Relaxed structures: Pnma BaCu2Se2(101) on R-3m Sb2Te3(0001)

1 cell of BaCu2Se2(101) on 4 of Sb2Te3(0001), with [010] along [1-210]; the film is strained by +3.3% and +2.6% in the plane and −2.5% along its normal. The learned potential PET-MAD placed the film on the substrate, for up to three pairs of terminations. DFT then relaxed up to 6 Å on each side of the interface, with the rest of the substrate held and the rest of the film rigid, and the same atoms of each slab alone.

The interface (16 Ba, 32 Cu, 24 Sb, 32 Se and 36 Te atoms), relaxed in r2SCAN+rVV10:
140
Lattice="4.2821 0 0 0 14.8335 0 0 0 71.68" pbc="T T F"
Te 0.005 0 7.297
Te 2.146 3.709 7.297
Te 0.005 7.417 7.297
Te 2.146 11.125 7.297
Sb 2.145 1.239 8.988
Sb 0.004 4.948 8.988
Sb 2.145 8.656 8.988
Sb 0.004 12.364 8.988
Te 0.002 2.474 10.96
Te 2.143 6.183 10.96
Te 0.002 9.891 10.96
Te 2.143 13.6 10.96
Sb 0 0 12.928
Sb 2.141 3.708 12.928
Sb 0 7.417 12.928
Sb 2.141 11.125 12.928
Te 2.141 1.236 14.629
Te 0 4.944 14.629
Te 2.141 8.653 14.629
Te 0 12.361 14.629
Te 0 2.472 17.657
Te 2.141 6.181 17.657
Te 0 9.889 17.657
Te 2.141 13.597 17.657
Sb 0 0 19.359
Sb 2.141 3.708 19.359
Sb 0 7.417 19.359
Sb 2.141 11.125 19.359
Te 2.141 1.236 21.333
Te 0 4.944 21.333
Te 2.141 8.653 21.333
Te 0 12.361 21.333
Sb 0 2.472 23.306
Sb 2.141 6.181 23.306
Sb 0 9.889 23.306
Sb 2.141 13.597 23.306
Te 0 0 25.008
Te 2.141 3.708 25.008
Te 0 7.417 25.008
Te 2.141 11.125 25.008
Te 2.141 1.236 28.036
Te 0 4.944 28.036
Te 2.141 8.653 28.036
Te 0 12.361 28.036
Sb 0 2.472 29.738
Sb 2.141 6.181 29.738
Sb 0 9.889 29.738
Sb 2.141 13.597 29.738
Te 0.001 14.796 31.587
Te 4.281 7.412 31.686
Te 2.14 3.69 31.8
Te 2.14 11.226 31.835
Sb 2.143 1.163 33.565
Sb 0 5.033 33.671
Sb 2.139 8.707 33.706
Sb 0 12.337 33.904
Te 0.004 2.39 35.119
Te 2.139 6.297 35.443
Te 4.28 9.846 35.416
Te 2.139 13.538 35.785
Se 2.159 3.359 37.563
Cu 0.023 4.194 38.132
Se 2.133 10.153 38.154
Ba 0.009 0.971 38.343
Cu 2.133 12.577 38.255
Cu 4.274 10.008 39.15
Ba 2.128 7.183 39.322
Se 4.272 12.966 39.563
Cu 2.126 3.579 40.011
Se 4.263 4.981 40.357
Se 2.135 1.269 40.967
Se 4.271 8.893 41.33
Cu 4.262 14.591 41.449
Ba 2.131 11.609 41.619
Cu 4.275 6.602 42.188
Cu 2.13 8.296 42.571
Ba 4.275 3.144 42.92
Cu 2.132 0.126 43.167
Se 2.133 5.921 43.339
Se 4.275 13.525 43.646
Se 2.134 9.956 44.413
Cu 4.278 11.229 44.621
Se 2.135 1.878 44.984
Ba 4.274 7.653 45.327
Cu 2.136 4.616 45.418
Cu 4.278 1.83 46.16
Ba 2.138 13.631 46.253
Se 4.277 4.57 46.593
Cu 2.137 10.051 46.963
Se 4.276 11.323 47.167
Se 2.133 7.751 47.929
Se 4.278 0.525 48.234
Cu 4.274 6.327 48.413
Ba 2.136 3.301 48.665
Cu 4.273 12.954 49.034
Cu 2.135 0.008 49.49
Ba 4.275 9.655 49.867
Cu 2.132 6.638 50.113
Se 2.133 12.433 50.286
Se 4.275 5.203 50.593
Se 2.134 1.634 51.359
Cu 4.278 2.907 51.567
Se 2.135 8.39 51.93
Ba 4.274 14.164 52.274
Cu 2.136 11.128 52.365
Cu 4.278 8.341 53.106
Ba 2.138 5.309 53.2
Se 4.277 11.082 53.539
Cu 2.137 1.729 53.909
Se 4.276 3.001 54.114
Se 2.133 14.262 54.875
Se 4.278 7.037 55.181
Cu 4.274 12.839 55.359
Ba 2.136 9.812 55.611
Cu 4.273 4.632 55.981
Cu 2.135 6.52 56.437
Ba 4.275 1.334 56.813
Cu 2.132 13.149 57.06
Se 2.133 4.111 57.233
Se 4.275 11.714 57.539
Se 2.134 8.146 58.306
Cu 4.278 9.419 58.514
Se 2.135 0.068 58.877
Ba 4.274 5.843 59.22
Cu 2.136 2.806 59.311
Cu 4.279 0.005 60.121
Ba 2.136 11.824 60.094
Se 4.277 2.769 60.483
Cu 2.137 8.334 60.802
Se 4.276 9.583 61.006
Se 2.131 6.119 61.866
Cu 0.005 4.531 62.206
Se 4.278 13.679 62.315
Ba 2.136 1.493 62.6
Cu 4.271 11.122 63.012
Cu 2.133 12.62 63.12
Ba 4.274 7.94 63.637
Cu 2.145 4.541 63.762
Se 2.131 10.477 64.156
Se 0.005 3.642 64.434

The strained slab of Pnma BaCu2Se2(101) alone (16 Ba, 32 Cu and 32 Se atoms), relaxed in r2SCAN+rVV10:
80
Lattice="4.2821 0 0 0 14.8335 0 0 0 40.32" pbc="T T F"
Se 2.171 3.255 6.591
Se 2.259 9.899 7.103
Cu 0.03 4.068 7.319
Ba 0.025 1.04 7.742
Cu 1.861 11.987 8.011
Cu 0.113 9.941 8.183
Ba 2.167 7.178 8.665
Se 4.131 12.948 8.847
Cu 2.161 3.568 9.064
Se 0.018 4.904 9.564
Se 2.14 1.279 10.262
Se 0.016 8.884 10.557
Cu 4.222 14.549 10.739
Ba 2.094 11.596 11.012
Cu 0 6.581 11.441
Cu 2.146 8.29 11.845
Ba 0.001 3.136 12.206
Cu 2.14 0.118 12.452
Se 2.141 5.913 12.625
Se 0.001 13.517 12.932
Se 2.142 9.947 13.698
Cu 0.004 11.221 13.906
Se 2.143 1.87 14.269
Ba 0 7.645 14.613
Cu 2.144 4.608 14.704
Cu 0.004 1.821 15.445
Ba 2.146 13.623 15.539
Se 0.003 4.562 15.878
Cu 2.145 10.043 16.248
Se 0.002 11.314 16.453
Se 2.141 7.743 17.214
Se 0.004 0.517 17.52
Cu 0 6.319 17.698
Ba 2.143 3.292 17.95
Cu 4.281 12.946 18.32
Cu 2.142 0 18.776
Ba 0.001 9.647 19.152
Cu 2.14 6.629 19.399
Se 2.141 12.425 19.571
Se 0.001 5.195 19.878
Se 2.142 1.626 20.645
Cu 0.004 2.899 20.853
Se 2.143 8.382 21.216
Ba 0 14.156 21.559
Cu 2.144 11.12 21.65
Cu 0.004 8.333 22.392
Ba 2.146 5.301 22.485
Se 0.003 11.073 22.825
Cu 2.145 1.721 23.195
Se 0.002 2.993 23.399
Se 2.141 14.254 24.161
Se 0.004 7.029 24.466
Cu 0 12.831 24.645
Ba 2.143 9.804 24.897
Cu 4.281 4.624 25.266
Cu 2.142 6.512 25.722
Ba 0.001 1.325 26.099
Cu 2.14 13.141 26.345
Se 2.141 4.103 26.518
Se 0.001 11.706 26.825
Se 2.142 8.137 27.591
Cu 0.004 9.411 27.799
Se 2.143 0.06 28.162
Ba 0 5.834 28.506
Cu 2.144 2.798 28.597
Ba 2.144 11.816 29.38
Cu 0.004 14.831 29.406
Se 0.003 2.76 29.768
Cu 2.144 8.325 30.088
Se 0.002 9.575 30.292
Se 2.139 6.111 31.152
Cu 0.013 4.523 31.491
Se 0.003 13.671 31.6
Ba 2.144 1.485 31.886
Cu 4.279 11.114 32.298
Cu 2.141 12.612 32.406
Ba 0 7.932 32.922
Cu 2.153 4.533 33.048
Se 2.139 10.469 33.442
Se 0.013 3.634 33.72

The interface (16 Ba, 32 Cu, 24 Sb, 32 Se and 36 Te atoms), relaxed in r2SCAN+rVV10:
140
Lattice="4.2821 0 0 0 14.8335 0 0 0 71.68" pbc="T T F"
Te 0.005 0 7.098
Te 2.146 3.709 7.098
Te 0.005 7.417 7.098
Te 2.146 11.125 7.098
Sb 2.145 1.239 8.789
Sb 0.004 4.948 8.789
Sb 2.145 8.656 8.789
Sb 0.004 12.364 8.789
Te 0.002 2.474 10.761
Te 2.143 6.183 10.761
Te 0.002 9.891 10.761
Te 2.143 13.6 10.761
Sb 0 0 12.729
Sb 2.141 3.708 12.729
Sb 0 7.417 12.729
Sb 2.141 11.125 12.729
Te 2.141 1.236 14.43
Te 0 4.944 14.43
Te 2.141 8.653 14.43
Te 0 12.361 14.43
Te 0 2.472 17.459
Te 2.141 6.181 17.459
Te 0 9.889 17.459
Te 2.141 13.597 17.459
Sb 0 0 19.16
Sb 2.141 3.708 19.16
Sb 0 7.417 19.16
Sb 2.141 11.125 19.16
Te 2.141 1.236 21.134
Te 0 4.944 21.134
Te 2.141 8.653 21.134
Te 0 12.361 21.134
Sb 0 2.472 23.108
Sb 2.141 6.181 23.108
Sb 0 9.889 23.108
Sb 2.141 13.597 23.108
Te 0 0 24.809
Te 2.141 3.708 24.809
Te 0 7.417 24.809
Te 2.141 11.125 24.809
Te 2.141 1.236 27.838
Te 0 4.944 27.838
Te 2.141 8.653 27.838
Te 0 12.361 27.838
Sb 0 2.472 29.539
Sb 2.141 6.181 29.539
Sb 0 9.889 29.539
Sb 2.141 13.597 29.539
Te 0.012 14.793 31.434
Te 4.271 7.389 31.487
Te 2.127 3.757 31.602
Te 2.139 11.132 31.554
Sb 2.146 1.13 33.406
Sb 2.123 8.675 33.446
Sb 4.278 12.433 33.504
Sb 4.277 4.923 33.575
Te 0.022 2.315 35.078
Te 4.263 9.924 35.088
Te 2.137 13.632 35.255
Te 2.11 6.261 35.375
Se 4.136 4.045 37.741
Cu 1.997 5.183 37.838
Se 2.055 10.981 37.834
Ba 4.193 8.332 38.214
Cu 2.053 13.177 38.717
Cu 4.195 11.64 38.913
Ba 2.034 2.032 39.351
Se 4.188 14.196 39.581
Cu 4.265 5.119 39.826
Se 2.064 6.565 40.035
Se 4.182 10.034 40.895
Cu 2.038 8.786 41.083
Se 4.187 3.283 41.502
Cu 4.185 0.479 41.796
Ba 2.043 12.318 41.77
Cu 2.046 3.305 42.615
Ba 4.188 6.337 42.709
Se 2.046 0.565 43.048
Cu 4.188 9.918 43.418
Se 2.045 8.646 43.623
Se 4.184 12.218 44.384
Se 2.046 4.61 44.69
Cu 2.042 13.642 44.868
Ba 4.186 1.834 45.12
Cu 2.041 7.015 45.49
Cu 4.185 5.127 45.946
Ba 2.044 10.313 46.322
Cu 4.182 13.331 46.569
Se 4.183 7.536 46.741
Se 2.043 14.766 47.048
Se 4.185 3.501 47.815
Cu 2.046 2.228 48.023
Se 4.186 11.579 48.386
Ba 2.043 5.804 48.729
Cu 4.186 8.841 48.82
Cu 2.046 11.627 49.562
Ba 4.188 14.659 49.655
Se 2.046 8.887 49.995
Cu 4.188 3.406 50.365
Se 2.045 2.134 50.569
Se 4.184 5.706 51.331
Se 2.046 12.931 51.636
Cu 2.042 7.13 51.815
Ba 4.186 10.156 52.067
Cu 2.041 0.503 52.436
Cu 4.185 13.449 52.892
Ba 2.044 3.801 53.269
Cu 4.182 6.819 53.515
Se 4.183 1.024 53.688
Se 2.043 8.254 53.995
Se 4.185 11.823 54.761
Cu 2.046 10.55 54.969
Se 4.186 5.067 55.332
Ba 2.043 14.126 55.676
Cu 4.186 2.329 55.767
Cu 2.046 5.115 56.508
Ba 4.188 8.148 56.602
Se 2.046 2.375 56.941
Cu 4.188 11.728 57.311
Se 2.045 10.456 57.516
Se 4.184 14.028 58.278
Se 2.046 6.42 58.583
Cu 2.042 0.618 58.761
Ba 4.186 3.644 59.013
Cu 2.041 8.825 59.383
Cu 4.184 7.04 59.762
Ba 2.039 12.111 60.188
Cu 4.18 0.229 60.484
Se 4.185 9.373 60.66
Se 2.044 1.778 60.934
Se 4.187 5.387 61.672
Cu 2.044 4.051 62.112
Se 4.172 13.443 62.367
Ba 2.048 7.646 62.549
Cu 4.199 10.42 62.967
Cu 2.021 12.571 63.208
Ba 4.184 1.555 63.436
Cu 4.179 4.623 63.947
Se 2.059 10.404 64.07
Se 2.041 3.75 64.617

The strained slab of Pnma BaCu2Se2(101) alone (16 Ba, 32 Cu and 32 Se atoms), relaxed in r2SCAN+rVV10:
80
Lattice="4.2821 0 0 0 14.8335 0 0 0 40.32" pbc="T T F"
Se 4.193 4.12 6.581
Se 2.037 10.976 6.872
Cu 2.054 4.988 7.292
Ba 4.178 8.455 7.396
Cu 2.035 13.103 7.903
Cu 4.176 11.655 8.005
Ba 2.041 2 8.421
Se 4.179 14.181 8.704
Cu 4.192 4.997 8.798
Se 2.035 6.615 9.16
Se 4.178 10.078 10.025
Cu 2.038 8.83 10.221
Se 4.181 3.278 10.566
Cu 4.18 0.5 10.9
Ba 2.037 12.333 10.906
Cu 2.039 3.301 11.719
Ba 4.181 6.333 11.813
Se 2.038 0.561 12.152
Cu 4.181 9.914 12.522
Se 2.037 8.642 12.726
Se 4.176 12.214 13.488
Se 2.039 4.606 13.793
Cu 2.035 13.637 13.972
Ba 4.179 1.83 14.224
Cu 2.034 7.011 14.594
Cu 4.178 5.123 15.05
Ba 2.037 10.309 15.426
Cu 4.175 13.327 15.673
Se 4.176 7.532 15.845
Se 2.036 14.761 16.152
Se 4.178 3.497 16.919
Cu 2.039 2.224 17.127
Se 4.179 11.575 17.49
Ba 2.036 5.8 17.833
Cu 4.179 8.837 17.924
Cu 2.039 11.623 18.666
Ba 4.181 14.655 18.759
Se 2.038 8.883 19.099
Cu 4.181 3.402 19.468
Se 2.037 2.13 19.673
Se 4.176 5.702 20.435
Se 2.039 12.927 20.74
Cu 2.035 7.126 20.919
Ba 4.179 10.152 21.171
Cu 2.034 0.499 21.54
Cu 4.178 13.445 21.996
Ba 2.037 3.797 22.373
Cu 4.175 6.815 22.619
Se 4.176 1.02 22.792
Se 2.036 8.25 23.099
Se 4.178 11.819 23.865
Cu 2.039 10.546 24.073
Se 4.179 5.063 24.436
Ba 2.036 14.122 24.78
Cu 4.179 2.325 24.871
Cu 2.039 5.111 25.612
Ba 4.181 8.143 25.706
Se 2.038 2.371 26.045
Cu 4.181 11.724 26.415
Se 2.037 10.452 26.62
Se 4.176 14.024 27.381
Se 2.039 6.416 27.687
Cu 2.035 0.614 27.866
Ba 4.179 3.64 28.117
Cu 2.034 8.821 28.487
Cu 4.177 7.036 28.866
Ba 2.031 12.107 29.292
Cu 4.173 0.225 29.588
Se 4.178 9.369 29.764
Se 2.037 1.774 30.038
Se 4.18 5.383 30.776
Cu 2.037 4.046 31.216
Se 4.165 13.439 31.471
Ba 2.041 7.642 31.653
Cu 4.192 10.416 32.071
Cu 2.014 12.567 32.312
Ba 4.176 1.551 32.54
Cu 4.172 4.619 33.051
Se 2.052 10.4 33.174
Se 2.034 3.746 33.721

The interface (16 Ba, 32 Cu, 24 Sb, 32 Se and 36 Te atoms), relaxed in r2SCAN+rVV10:
140
Lattice="4.2821 0 0 0 14.8335 0 0 0 71.68" pbc="T T F"
Te 0.005 0 6.581
Te 2.146 3.709 6.581
Te 0.005 7.417 6.581
Te 2.146 11.125 6.581
Sb 2.145 1.239 8.272
Sb 0.004 4.948 8.272
Sb 2.145 8.656 8.272
Sb 0.004 12.364 8.272
Te 0.002 2.474 10.244
Te 2.143 6.183 10.244
Te 0.002 9.891 10.244
Te 2.143 13.6 10.244
Sb 0 0 12.212
Sb 2.141 3.708 12.212
Sb 0 7.417 12.212
Sb 2.141 11.125 12.212
Te 2.141 1.236 13.913
Te 0 4.944 13.913
Te 2.141 8.653 13.913
Te 0 12.361 13.913
Te 0 2.472 16.942
Te 2.141 6.181 16.942
Te 0 9.889 16.942
Te 2.141 13.597 16.942
Sb 0 0 18.643
Sb 2.141 3.708 18.643
Sb 0 7.417 18.643
Sb 2.141 11.125 18.643
Te 2.141 1.236 20.617
Te 0 4.944 20.617
Te 2.141 8.653 20.617
Te 0 12.361 20.617
Sb 0 2.472 22.591
Sb 2.141 6.181 22.591
Sb 0 9.889 22.591
Sb 2.141 13.597 22.591
Te 0 0 24.292
Te 2.141 3.708 24.292
Te 0 7.417 24.292
Te 2.141 11.125 24.292
Te 2.141 1.236 27.321
Te 0 4.944 27.321
Te 2.141 8.653 27.321
Te 0 12.361 27.321
Sb 0 2.472 29.022
Sb 2.141 6.181 29.022
Sb 0 9.889 29.022
Sb 2.141 13.597 29.022
Te 4.28 7.453 30.934
Te 2.137 11.117 30.958
Te 4.281 0.014 31.053
Te 2.139 3.698 31.064
Sb 2.139 8.589 32.895
Sb 2.139 1.365 32.97
Sb 4.28 5.001 33.032
Sb 4.278 12.271 33.004
Te 4.279 9.766 34.618
Te 4.281 2.649 34.695
Te 2.139 6.23 34.718
Te 2.133 13.442 34.757
Se 4.263 0.474 36.952
Cu 2.121 14.54 37.444
Ba 4.26 11.845 37.497
Se 2.117 9.415 38.238
Cu 4.257 8.275 38.411
Se 4.236 5.883 39.056
Se 2.114 13.392 39.597
Cu 2.085 4.986 39.792
Ba 4.266 1.452 39.918
Cu 2.127 10.993 40.152
Cu 4.253 12.877 40.74
Ba 2.116 7.881 41.12
Cu 4.221 4.893 41.288
Se 4.263 10.491 41.502
Se 2.129 3.278 41.654
Se 4.26 14.576 42.566
Cu 2.122 1.016 42.774
Se 4.261 6.499 43.137
Ba 2.118 12.273 43.481
Cu 4.262 9.237 43.572
Cu 2.122 6.45 44.313
Ba 4.263 3.418 44.407
Se 2.121 9.191 44.746
Cu 4.263 14.671 45.116
Se 2.12 1.11 45.321
Se 4.259 12.371 46.083
Se 2.121 5.146 46.388
Cu 2.117 10.948 46.567
Ba 4.261 7.921 46.818
Cu 2.116 2.741 47.188
Cu 4.26 4.629 47.644
Ba 2.119 14.276 48.02
Cu 4.257 11.258 48.267
Se 4.258 2.22 48.44
Se 2.119 9.824 48.746
Se 4.26 6.255 49.513
Cu 2.122 7.528 49.721
Se 4.261 13.01 50.084
Ba 2.118 3.952 50.427
Cu 4.262 0.915 50.518
Cu 2.122 12.962 51.26
Ba 4.263 9.93 51.353
Se 2.121 0.869 51.693
Cu 4.263 6.349 52.063
Se 2.12 7.621 52.267
Se 4.259 4.05 53.029
Se 2.121 11.658 53.334
Cu 2.117 2.626 53.513
Ba 4.261 14.433 53.765
Cu 2.116 9.253 54.134
Cu 4.26 11.141 54.591
Ba 2.119 5.954 54.967
Cu 4.257 2.936 55.214
Se 4.258 8.732 55.386
Se 2.119 1.502 55.693
Se 4.26 12.766 56.459
Cu 2.122 14.04 56.667
Se 4.261 4.689 57.031
Ba 2.118 10.463 57.374
Cu 4.262 7.426 57.465
Cu 2.122 4.64 58.206
Ba 4.263 1.608 58.3
Se 2.121 7.38 58.639
Cu 4.263 12.861 59.009
Se 2.12 14.133 59.214
Se 4.258 10.652 60.185
Se 2.12 3.405 60.281
Cu 2.108 9.073 60.438
Ba 4.26 6.019 60.631
Cu 2.117 1.003 60.956
Cu 4.258 2.933 61.571
Cu 4.249 8.903 61.96
Ba 2.118 12.528 62.006
Se 4.26 0.493 62.14
Se 2.112 7.959 62.654
Cu 2.121 5.595 63.299
Se 4.259 4.438 63.56
Ba 2.118 2.007 64.128
Cu 4.264 14.134 64.299
Se 2.125 13.687 65.117

The strained slab of Pnma BaCu2Se2(101) alone (16 Ba, 32 Cu and 32 Se atoms), relaxed in r2SCAN+rVV10:
80
Lattice="4.2821 0 0 0 14.8335 0 0 0 43.2" pbc="T T F"
Se 4.261 0.217 7.383
Cu 2.12 14.603 8.144
Ba 4.259 11.891 8.347
Se 2.118 9.456 8.946
Cu 4.258 8.315 9.194
Se 4.252 5.939 9.82
Se 2.114 13.396 10.348
Ba 4.26 1.348 10.482
Cu 2.108 5.006 10.535
Cu 2.125 10.989 10.914
Cu 4.253 12.873 11.512
Ba 2.118 7.875 11.844
Cu 4.249 4.847 12.015
Se 4.263 10.482 12.216
Se 2.121 3.239 12.301
Se 4.259 14.587 13.276
Cu 2.121 1.026 13.485
Se 4.26 6.509 13.848
Ba 2.117 12.284 14.191
Cu 4.261 9.247 14.282
Cu 2.121 6.461 15.024
Ba 4.263 3.429 15.117
Se 2.12 9.201 15.457
Cu 4.262 14.682 15.826
Se 2.119 1.12 16.031
Se 4.258 12.382 16.793
Se 2.121 5.156 17.098
Cu 2.117 10.958 17.277
Ba 4.261 7.932 17.529
Cu 2.116 2.751 17.898
Cu 4.26 4.639 18.354
Ba 2.118 14.287 18.73
Cu 4.257 11.269 18.977
Se 4.258 2.23 19.15
Se 2.118 9.834 19.457
Se 4.259 6.265 20.223
Cu 2.121 7.538 20.431
Se 4.26 13.021 20.794
Ba 2.117 3.962 21.138
Cu 4.261 0.925 21.229
Cu 2.121 12.972 21.97
Ba 4.263 9.94 22.064
Se 2.12 0.879 22.403
Cu 4.262 6.36 22.773
Se 2.119 7.632 22.978
Se 4.258 4.06 23.739
Se 2.121 11.668 24.045
Cu 2.117 2.636 24.223
Ba 4.261 14.443 24.475
Cu 2.116 9.263 24.845
Cu 4.26 11.151 25.301
Ba 2.118 5.965 25.677
Cu 4.257 2.947 25.924
Se 4.258 8.742 26.096
Se 2.118 1.512 26.403
Se 4.259 12.777 27.17
Cu 2.121 14.05 27.378
Se 4.26 4.699 27.741
Ba 2.117 10.474 28.084
Cu 4.261 7.437 28.175
Cu 2.121 4.651 28.917
Ba 4.263 1.619 29.01
Se 2.12 7.391 29.35
Cu 4.262 12.872 29.72
Se 2.119 14.143 29.924
Se 4.258 10.663 30.896
Se 2.119 3.416 30.991
Cu 2.108 9.083 31.148
Ba 4.259 6.03 31.341
Cu 2.116 1.013 31.666
Cu 4.257 2.944 32.281
Cu 4.248 8.913 32.67
Ba 2.118 12.539 32.716
Se 4.259 0.504 32.851
Se 2.111 7.97 33.364
Cu 2.12 5.605 34.009
Se 4.259 4.448 34.27
Ba 2.117 2.017 34.838
Cu 4.264 14.144 35.009
Se 2.124 13.697 35.827
